Relaxed structures: Pnma NiSi(011) on Immm Nb3B4(001)

2 cells of NiSi(011) on 6 of Nb3B4(001), with [01-1] along [100]; the film is strained by −3.1% and −3.2% in the plane and +3.2% along its normal. The learned potential PET-MAD placed the film on the substrate, for up to three pairs of terminations. DFT then relaxed up to 6 Å on each side of the interface, with the rest of the substrate held and the rest of the film rigid, and the same atoms of each slab alone.

The interface (48 B, 36 Nb, 40 Ni and 40 Si atoms), relaxed in r2SCAN+rVV10:
164
Lattice="6.2822 0 0 0 9.8947 0 0 0 40.96" pbc="T T F"
Nb 3.139 1.648 6.785
Nb 6.28 1.648 6.785
Nb 3.139 4.947 6.785
Nb 6.28 4.947 6.785
Nb 3.139 8.245 6.785
Nb 6.28 8.245 6.785
B 1.569 3.294 7.49
B 4.71 3.294 7.49
B 1.569 6.593 7.49
B 4.71 6.593 7.49
B 1.569 9.891 7.49
B 4.71 9.891 7.49
B 3.139 3.297 8.431
B 6.28 3.297 8.431
B 3.139 6.595 8.431
B 6.28 6.595 8.431
B 3.139 9.893 8.431
B 6.28 9.893 8.431
Nb 1.568 1.648 9.333
Nb 4.709 1.648 9.333
Nb 1.568 4.946 9.333
Nb 4.709 4.946 9.333
Nb 1.568 8.244 9.333
Nb 4.709 8.244 9.333
B 3.138 -0.001 10.233
B 6.279 -0.001 10.233
B 3.138 3.297 10.233
B 6.279 3.297 10.233
B 3.138 6.596 10.233
B 6.279 6.596 10.233
B 1.569 0 11.187
B 4.71 0 11.187
B 1.569 3.299 11.187
B 4.71 3.299 11.187
B 1.569 6.597 11.187
B 4.71 6.597 11.187
Nb 0 1.649 11.919
Nb 3.141 1.649 11.919
Nb 0 4.947 11.919
Nb 3.141 4.947 11.919
Nb 0 8.245 11.919
Nb 3.141 8.245 11.919
Nb 1.571 0 13.747
Nb 4.712 0 13.747
Nb 1.571 3.298 13.747
Nb 4.712 3.298 13.747
Nb 1.571 6.596 13.747
Nb 4.712 6.596 13.747
B 3.142 1.645 14.491
B 6.28 1.647 14.488
B 3.139 4.949 14.488
B 0.001 4.951 14.491
B 0 8.246 14.495
B 3.141 8.245 14.495
B 1.568 1.646 15.441
B 4.709 1.644 15.447
B 1.568 4.952 15.447
B 4.709 4.95 15.441
B 1.57 8.246 15.457
B 4.711 8.245 15.457
Nb 3.139 3.297 16.346
Nb 6.28 3.3 16.346
Nb 6.278 -0.001 16.355
Nb 0.002 6.602 16.363
Nb 3.137 6.597 16.355
Nb 3.143 9.889 16.363
B 1.574 1.663 17.242
B 4.715 4.934 17.242
B 4.701 1.647 17.279
B 1.56 4.949 17.279
B 1.567 8.239 17.291
B 4.708 8.252 17.29
B 3.139 1.658 18.171
B 6.266 1.657 18.153
B 3.125 4.939 18.153
B 6.28 4.938 18.17
B 3.132 8.221 18.201
B 6.273 8.27 18.201
Nb 1.558 0.056 18.917
Nb 4.699 6.54 18.917
Nb 4.716 0.008 19.038
Nb 1.564 3.282 18.959
Nb 4.705 3.314 18.959
Nb 1.575 6.588 19.038
Si 6.244 1.77 20.336
Si 3.103 4.826 20.335
Si 6.038 7.874 20.596
Si 2.897 8.614 20.595
Ni 4.221 1.948 21.369
Ni 1.079 4.645 21.369
Ni 4.013 6.862 21.467
Ni 0.872 9.625 21.466
Ni 1.57 2.165 21.782
Ni 4.71 4.428 21.782
Ni 1.514 7.12 21.837
Ni 4.655 9.367 21.837
Si 2.79 0.487 22.602
Si 5.931 6.105 22.601
Si 5.916 1.206 22.729
Si 2.775 5.387 22.729
Si 4.105 2.926 23.416
Si 0.965 3.667 23.416
Si 4.141 7.854 23.53
Si 1 8.633 23.53
Ni 2.23 2.017 24.351
Ni 5.372 4.576 24.351
Ni 2.241 6.955 24.392
Ni 5.382 9.533 24.391
Ni 5.957 7.052 24.738
Ni 2.816 9.435 24.739
Ni 5.931 2.134 24.766
Ni 2.79 4.458 24.766
Si 0.923 0.467 25.579
Si 4.044 1.205 25.572
Si 0.903 5.388 25.573
Si 4.065 6.126 25.578
Si 2.33 2.942 26.48
Si 5.473 3.651 26.479
Si 2.33 7.889 26.48
Si 5.473 8.599 26.479
Ni 0.456 2.006 27.329
Ni 3.601 4.584 27.326
Ni 0.456 6.953 27.329
Ni 3.601 9.531 27.326
Ni 4.171 2.116 27.677
Ni 1.026 4.483 27.681
Ni 4.171 7.063 27.677
Ni 1.026 9.43 27.681
Si 5.436 0.471 28.527
Si 2.299 1.179 28.525
Si 5.436 5.418 28.527
Si 2.299 6.126 28.525
Si 0.535 2.939 29.409
Si 3.674 3.659 29.407
Si 0.535 7.886 29.409
Si 3.674 8.607 29.407
Ni 4.934 2.006 30.255
Ni 1.794 4.591 30.257
Ni 4.934 6.954 30.255
Ni 1.794 9.539 30.257
Ni 2.352 2.127 30.599
Ni 5.492 4.468 30.6
Ni 2.352 7.075 30.599
Ni 5.492 9.415 30.6
Si 3.623 0.481 31.466
Si 0.479 1.17 31.461
Si 3.623 5.428 31.466
Si 0.479 6.117 31.461
Si 5.037 2.939 32.389
Si 1.897 3.661 32.39
Si 5.037 7.887 32.389
Si 1.897 8.608 32.39
Ni 3.141 1.977 33.19
Ni 0 4.623 33.188
Ni 3.141 6.924 33.19
Ni 0 9.57 33.188
Ni 0.62 2.111 33.496
Ni 3.76 4.486 33.502
Ni 0.62 7.058 33.496
Ni 3.76 9.433 33.502
Si 1.844 0.389 34.264
Si 4.986 1.263 34.265
Si 1.844 5.336 34.264
Si 4.986 6.21 34.265

The strained slab of Pnma NiSi(011) alone (40 Ni and 40 Si atoms), relaxed in r2SCAN+rVV10:
80
Lattice="6.2822 0 0 0 9.8947 0 0 0 26.88" pbc="T T F"
Si 5.668 2.851 6.628
Si 2.527 3.74 6.628
Si 5.668 7.798 6.628
Si 2.527 8.688 6.628
Ni 3.751 2.025 7.454
Ni 0.61 4.567 7.454
Ni 3.751 6.972 7.454
Ni 0.61 9.514 7.454
Ni 1.238 2.136 7.724
Ni 4.38 4.455 7.724
Ni 1.238 7.084 7.724
Ni 4.38 9.402 7.724
Si 2.486 0.457 8.528
Si 5.627 1.187 8.527
Si 2.486 5.404 8.528
Si 5.627 6.134 8.527
Si 3.981 2.966 9.469
Si 0.84 3.626 9.469
Si 3.981 7.913 9.469
Si 0.84 8.573 9.469
Ni 2.112 2 10.328
Ni 5.254 4.591 10.327
Ni 2.112 6.948 10.328
Ni 5.254 9.539 10.327
Ni 5.809 2.109 10.678
Ni 2.667 4.482 10.679
Ni 5.809 7.056 10.678
Ni 2.667 9.43 10.679
Si 0.783 0.459 11.514
Si 3.924 1.186 11.513
Si 0.783 5.406 11.514
Si 3.924 6.133 11.513
Si 2.204 2.941 12.419
Si 5.347 3.651 12.418
Si 2.204 7.888 12.419
Si 5.347 8.598 12.418
Ni 0.33 2.005 13.268
Ni 3.475 4.583 13.265
Ni 0.33 6.952 13.268
Ni 3.475 9.531 13.265
Ni 4.045 2.115 13.616
Ni 0.901 4.482 13.62
Ni 4.045 7.063 13.616
Ni 0.901 9.429 13.62
Si 5.31 0.47 14.466
Si 2.173 1.178 14.464
Si 5.31 5.418 14.466
Si 2.173 6.126 14.464
Si 0.409 2.938 15.348
Si 3.549 3.659 15.347
Si 0.409 7.886 15.348
Si 3.549 8.606 15.347
Ni 4.808 2.006 16.194
Ni 1.668 4.591 16.196
Ni 4.808 6.953 16.194
Ni 1.668 9.538 16.196
Ni 2.227 2.127 16.539
Ni 5.366 4.467 16.539
Ni 2.227 7.074 16.539
Ni 5.366 9.415 16.539
Si 3.497 0.48 17.405
Si 0.353 1.169 17.4
Si 3.497 5.428 17.405
Si 0.353 6.117 17.4
Si 4.912 2.939 18.328
Si 1.771 3.66 18.329
Si 4.912 7.886 18.328
Si 1.771 8.607 18.329
Ni 3.015 1.976 19.129
Ni 6.156 4.622 19.127
Ni 3.015 6.924 19.129
Ni 6.156 9.57 19.127
Ni 0.494 2.11 19.435
Ni 3.634 4.485 19.441
Ni 0.494 7.058 19.435
Ni 3.634 9.432 19.441
Si 1.718 0.388 20.204
Si 4.86 1.262 20.204
Si 1.718 5.335 20.204
Si 4.86 6.21 20.204
